Relaxed structures from a DFT study of one Au atom on free-standing monolayer 1H-WS2 with one W vacancy

They can include metastable forms and reference structures, such as a clean host or a free molecule. Learned potentials proposed many of the starting structures, and made any amorphous part.

A slab (AuS54W26, net moment 1 μB), relaxed in r2SCAN+rVV10:
81
Lattice="14.2655 8.2362 0 -14.2655 8.2362 0 0 0 17" pbc="T T F"
S -3.177 1.833 6.76
S -0.015 1.968 6.794
S 4.724 4.547 6.81
S -7.915 4.569 6.792
S -4.756 4.591 6.767
S -1.598 4.649 6.767
S 1.586 4.618 6.806
S 7.89 4.558 6.794
S -6.331 7.326 6.792
S 3.151 7.331 6.798
S 6.307 7.298 6.782
S 9.439 7.294 6.767
S 12.553 7.264 6.794
S -3.168 7.36 6.782
S -0.004 7.359 6.794
S -7.958 10.064 6.812
S -4.774 10.076 6.798
S -1.577 10.106 6.81
S 1.57 10.095 6.812
S 4.754 10.055 6.792
S 7.911 10.058 6.767
S -3.207 12.789 6.806
S -12.532 7.235 6.886
S -9.478 7.308 6.856
S -11.154 10.01 6.881
S 3.197 12.789 6.856
S 0.019 12.89 6.881
W -4.765 2.75 8.321
W -1.623 2.825 8.314
W -6.325 5.487 8.349
W -3.181 5.528 8.34
W 7.886 8.226 8.34
W 11.007 8.228 8.314
W 6.35 10.969 8.349
W 4.729 2.731 8.393
W 1.525 2.808 8.37
W -9.455 5.458 8.397
W -0.01 5.533 8.355
W 3.163 5.51 8.372
W 6.312 5.478 8.36
W 9.468 5.478 8.355
W -7.885 8.237 8.38
W -4.752 8.247 8.355
W 4.747 8.226 8.355
W -1.589 8.265 8.36
W 1.575 8.258 8.368
W 3.189 10.945 8.38
W -6.365 10.978 8.368
W -3.191 10.977 8.372
W -0.002 11.01 8.394
W -1.67 13.746 8.37
W -11.039 8.157 8.475
W 1.681 13.716 8.475
Au -14.012 8.089 9.002
S -3.184 1.837 9.868
S -7.87 4.543 9.934
S -4.745 4.572 9.9
S -1.614 4.629 9.909
S 1.573 4.635 9.935
S 4.736 4.575 9.939
S 7.894 4.571 9.927
S -6.302 7.309 9.927
S -3.171 7.341 9.919
S -0.012 7.349 9.927
S 3.162 7.338 9.93
S 6.322 7.31 9.919
S 9.449 7.318 9.909
S 4.784 10.038 9.927
S -7.933 10.067 9.947
S -4.775 10.064 9.93
S -1.595 10.082 9.939
S 1.58 10.071 9.947
S 7.933 10.059 9.9
S -3.229 12.791 9.935
S 3.127 1.838 9.958
S -0.059 2.016 9.979
S -9.375 7.286 9.973
S 12.49 7.278 9.979
S 3.268 12.711 9.973
S -0.029 12.844 9.958
S -12.271 7.084 10.24

A slab (AuS54W26, net moment 1 μB), relaxed in r2SCAN+rVV10:
81
Lattice="14.2655 8.2362 0 -14.2655 8.2362 0 0 0 17" pbc="T T F"
S -7.9 4.561 6.94
S -4.748 4.579 6.94
S -1.591 4.629 6.945
S 1.592 4.638 6.941
S 4.746 4.581 6.94
S 7.897 4.561 6.941
S -12.546 7.265 6.913
S -9.462 7.296 6.919
S -6.332 7.315 6.94
S -3.173 7.334 6.938
S -0.001 7.346 6.94
S 3.172 7.338 6.939
S 6.329 7.316 6.941
S 9.46 7.297 6.921
S 12.545 7.266 6.916
S -7.937 10.063 6.942
S -4.775 10.053 6.937
S -1.593 10.062 6.937
S 1.59 10.063 6.938
S 4.772 10.054 6.937
S 7.933 10.062 6.942
S -3.232 12.762 6.916
S -0.002 12.791 6.949
S 3.228 12.763 6.916
S -3.154 1.844 6.96
S 3.151 1.843 6.962
S 0.007 1.956 6.952
W -4.752 2.753 8.508
W -1.574 2.816 8.516
W 1.568 2.83 8.515
W 4.749 2.755 8.508
W -6.327 5.487 8.506
W -3.178 5.518 8.508
W 0.001 5.535 8.511
W 3.177 5.522 8.509
W 6.325 5.487 8.507
W -10.986 8.231 8.502
W -7.914 8.227 8.505
W -4.758 8.235 8.506
W -1.59 8.247 8.506
W 1.588 8.248 8.507
W 4.756 8.237 8.507
W 7.911 8.227 8.506
W 10.987 8.235 8.501
W -6.354 10.969 8.505
W -3.195 10.962 8.503
W -0.002 10.966 8.501
W 3.191 10.964 8.504
W 6.352 10.97 8.506
W -1.683 13.63 8.495
W 1.678 13.632 8.494
W -4.785 13.706 8.503
W 4.782 13.706 8.502
Au -0.001 15.903 8.479
S -0.001 12.797 10.044
S -3.159 1.838 10.059
S 3.155 1.837 10.055
S 0.005 1.971 10.087
S -7.904 4.562 10.07
S -4.75 4.58 10.076
S -1.594 4.635 10.079
S 1.594 4.643 10.082
S 4.748 4.581 10.076
S 7.901 4.561 10.07
S -12.564 7.276 10.064
S -9.466 7.295 10.087
S -6.333 7.316 10.072
S -3.174 7.337 10.076
S 3.172 7.34 10.076
S 6.331 7.316 10.073
S 9.465 7.295 10.086
S 12.565 7.276 10.06
S -0.002 7.351 10.076
S -7.935 10.062 10.07
S -4.773 10.055 10.073
S -1.592 10.067 10.069
S 1.588 10.068 10.07
S 4.77 10.057 10.074
S 7.931 10.061 10.071
S -3.226 12.767 10.085
S 3.221 12.77 10.085

A slab (AuS54W26, net moment 1 μB), relaxed in r2SCAN+rVV10:
81
Lattice="14.2655 8.2362 0 -14.2655 8.2362 0 0 0 17" pbc="T T F"
S -12.27 7.083 6.759
S 3.127 1.838 7.042
S -0.059 2.015 7.022
S -9.374 7.285 7.027
S 12.49 7.278 7.022
S 3.268 12.711 7.027
S -0.029 12.844 7.042
S -3.183 1.837 7.133
S -7.869 4.542 7.066
S -4.745 4.571 7.1
S -1.613 4.629 7.092
S 1.573 4.635 7.065
S 4.737 4.575 7.061
S 7.894 4.57 7.073
S -6.301 7.309 7.073
S -3.17 7.341 7.081
S -0.012 7.349 7.073
S 3.162 7.338 7.07
S 6.322 7.31 7.081
S 9.45 7.318 7.092
S 4.784 10.038 7.073
S -7.933 10.067 7.053
S -4.775 10.064 7.07
S -1.595 10.081 7.061
S 1.58 10.071 7.053
S 7.933 10.058 7.1
S -3.228 12.791 7.065
Au -14.011 8.089 7.998
W -11.039 8.157 8.524
W 1.681 13.716 8.524
W 4.729 2.731 8.607
W 1.525 2.808 8.631
W -9.455 5.458 8.603
W -0.01 5.533 8.645
W 3.163 5.51 8.628
W 6.312 5.478 8.64
W 9.468 5.477 8.645
W -7.885 8.237 8.62
W -4.751 8.246 8.645
W 4.747 8.226 8.645
W -1.588 8.265 8.64
W 1.576 8.258 8.633
W 3.189 10.945 8.62
W -6.365 10.978 8.632
W -3.191 10.977 8.628
W -0.001 11.01 8.607
W -1.67 13.746 8.631
W -4.765 2.75 8.68
W -1.623 2.825 8.687
W -6.325 5.487 8.651
W -3.181 5.528 8.661
W 7.887 8.225 8.661
W 11.007 8.227 8.687
W 6.351 10.969 8.651
S -12.533 7.235 10.113
S -9.478 7.308 10.144
S -11.154 10.01 10.119
S 3.197 12.789 10.144
S 0.019 12.889 10.119
S -3.177 1.833 10.241
S -0.015 1.968 10.207
S 4.724 4.547 10.19
S -7.915 4.569 10.208
S -4.756 4.591 10.233
S -1.598 4.65 10.233
S 1.586 4.618 10.195
S 7.89 4.558 10.206
S -6.331 7.326 10.208
S 3.152 7.331 10.202
S 6.307 7.298 10.218
S 9.439 7.294 10.233
S 12.553 7.264 10.207
S -3.167 7.36 10.218
S -0.004 7.359 10.206
S -7.958 10.064 10.188
S -4.774 10.076 10.202
S -1.577 10.106 10.19
S 1.57 10.095 10.188
S 4.755 10.054 10.208
S 7.911 10.058 10.233
S -3.207 12.788 10.195

A slab (AuS54W26, net moment 1 μB), relaxed in r2SCAN+rVV10:
81
Lattice="14.2655 8.2362 0 -14.2655 8.2362 0 0 0 17" pbc="T T F"
S -4.738 4.542 6.812
S 4.736 4.542 6.812
S -9.474 7.294 6.805
S -6.341 7.293 6.798
S -3.181 7.32 6.791
S -0.001 7.327 6.791
S 3.179 7.319 6.791
S 6.339 7.293 6.798
S 9.471 7.294 6.804
S -7.966 10.047 6.81
S -4.793 10.042 6.781
S 4.791 10.042 6.781
S 7.964 10.047 6.81
S -1.6 10.051 6.766
S 1.598 10.051 6.766
S -6.373 12.783 6.793
S -3.23 12.757 6.766
S -0.001 12.797 6.758
S 3.228 12.757 6.766
S 6.371 12.783 6.793
S -1.698 15.469 6.793
S 1.696 15.469 6.794
S -3.093 1.801 6.881
S 3.091 1.801 6.882
S -0.001 1.994 6.887
S -1.592 4.603 6.856
S 1.59 4.603 6.856
W -1.591 8.245 8.348
W 1.589 8.245 8.348
W -3.199 10.947 8.338
W 3.197 10.946 8.339
W -0.001 10.964 8.32
W -1.637 13.647 8.312
W 1.635 13.647 8.312
W -6.326 5.465 8.367
W -3.193 5.519 8.379
W -0.001 5.549 8.397
W 3.19 5.519 8.38
W 6.324 5.465 8.367
W -11.071 8.146 8.369
W 11.069 8.146 8.368
W -7.913 8.214 8.372
W -4.768 8.227 8.354
W 4.766 8.227 8.354
W 7.91 8.214 8.372
W -9.536 10.959 8.393
W -6.366 10.957 8.36
W 6.364 10.957 8.36
W 9.534 10.959 8.393
W -4.788 13.69 8.354
W 4.786 13.69 8.354
W -1.546 2.827 8.476
W 1.544 2.827 8.476
Au 0 0.289 9.002
S -4.754 4.562 9.946
S 4.752 4.562 9.947
S -9.465 7.274 9.935
S -6.33 7.298 9.93
S 6.328 7.298 9.929
S 9.463 7.274 9.934
S -3.181 7.354 9.926
S -0.001 7.38 9.934
S 3.179 7.354 9.926
S -7.935 10.044 9.938
S -4.774 10.05 9.918
S 4.772 10.049 9.918
S 7.933 10.044 9.938
S -1.588 10.071 9.899
S 1.586 10.071 9.899
S -6.36 12.781 9.926
S -3.203 12.754 9.907
S -0.001 12.79 9.866
S 3.202 12.754 9.907
S 6.358 12.781 9.926
S -1.624 4.705 9.973
S 1.622 4.705 9.973
S -11.11 10.018 9.958
S 11.108 10.018 9.958
S -1.717 15.407 9.977
S 1.716 15.406 9.978
S -0.001 2.3 10.242

A slab (S54W26), relaxed in r2SCAN+rVV10:
80
Lattice="14.2655 8.2362 0 -14.2655 8.2362 0 0 0 17" pbc="T T F"
S -0.001 1.882 6.946
S -4.738 4.54 6.934
S 4.736 4.54 6.934
S -1.588 4.599 6.939
S 1.585 4.599 6.939
S -9.468 7.276 6.934
S -6.326 7.285 6.932
S -3.167 7.316 6.933
S -0.001 7.328 6.932
S 3.165 7.316 6.933
S 6.324 7.285 6.932
S 9.467 7.276 6.934
S -7.946 10.035 6.932
S -4.775 10.037 6.932
S 4.773 10.037 6.932
S 7.944 10.035 6.933
S -1.585 10.064 6.932
S 1.582 10.064 6.932
S -6.369 12.773 6.93
S -3.214 12.761 6.934
S 3.212 12.76 6.934
S 6.367 12.773 6.93
S -1.661 15.49 6.929
S 1.66 15.49 6.927
S -11.146 10.017 6.959
S 11.143 10.017 6.96
S -0.001 12.842 6.951
W -1.534 2.769 8.504
W 1.532 2.769 8.504
W -6.322 5.454 8.498
W -3.176 5.49 8.5
W -0.001 5.508 8.501
W 3.174 5.49 8.499
W 6.32 5.454 8.498
W -11.083 8.145 8.498
W 11.08 8.145 8.499
W -7.905 8.206 8.497
W -4.756 8.213 8.498
W -1.584 8.237 8.499
W 1.582 8.237 8.499
W 4.754 8.213 8.498
W 7.903 8.206 8.497
W -9.537 10.944 8.498
W -6.363 10.949 8.497
W -3.188 10.943 8.498
W 3.186 10.944 8.498
W 6.361 10.949 8.498
W 9.534 10.944 8.499
W -0.001 10.988 8.496
W -4.792 13.683 8.497
W -1.652 13.726 8.491
W 1.65 13.726 8.49
W 4.789 13.684 8.496
S -11.142 10.015 10.041
S 11.14 10.015 10.042
S -0.001 12.845 10.033
S -0.001 1.901 10.073
S -4.74 4.54 10.064
S 4.737 4.54 10.064
S -1.589 4.603 10.064
S 1.587 4.603 10.063
S -9.468 7.275 10.058
S -6.327 7.285 10.063
S -3.167 7.318 10.064
S -0.001 7.33 10.067
S 3.165 7.318 10.065
S 6.325 7.285 10.063
S 9.465 7.275 10.058
S -7.945 10.034 10.062
S -4.775 10.038 10.063
S 4.772 10.038 10.063
S 7.943 10.034 10.063
S -1.584 10.066 10.062
S 1.581 10.066 10.062
S -6.368 12.773 10.065
S -3.21 12.764 10.058
S 3.208 12.765 10.058
S 6.365 12.773 10.065
S -1.657 15.493 10.057
S 1.652 15.496 10.053
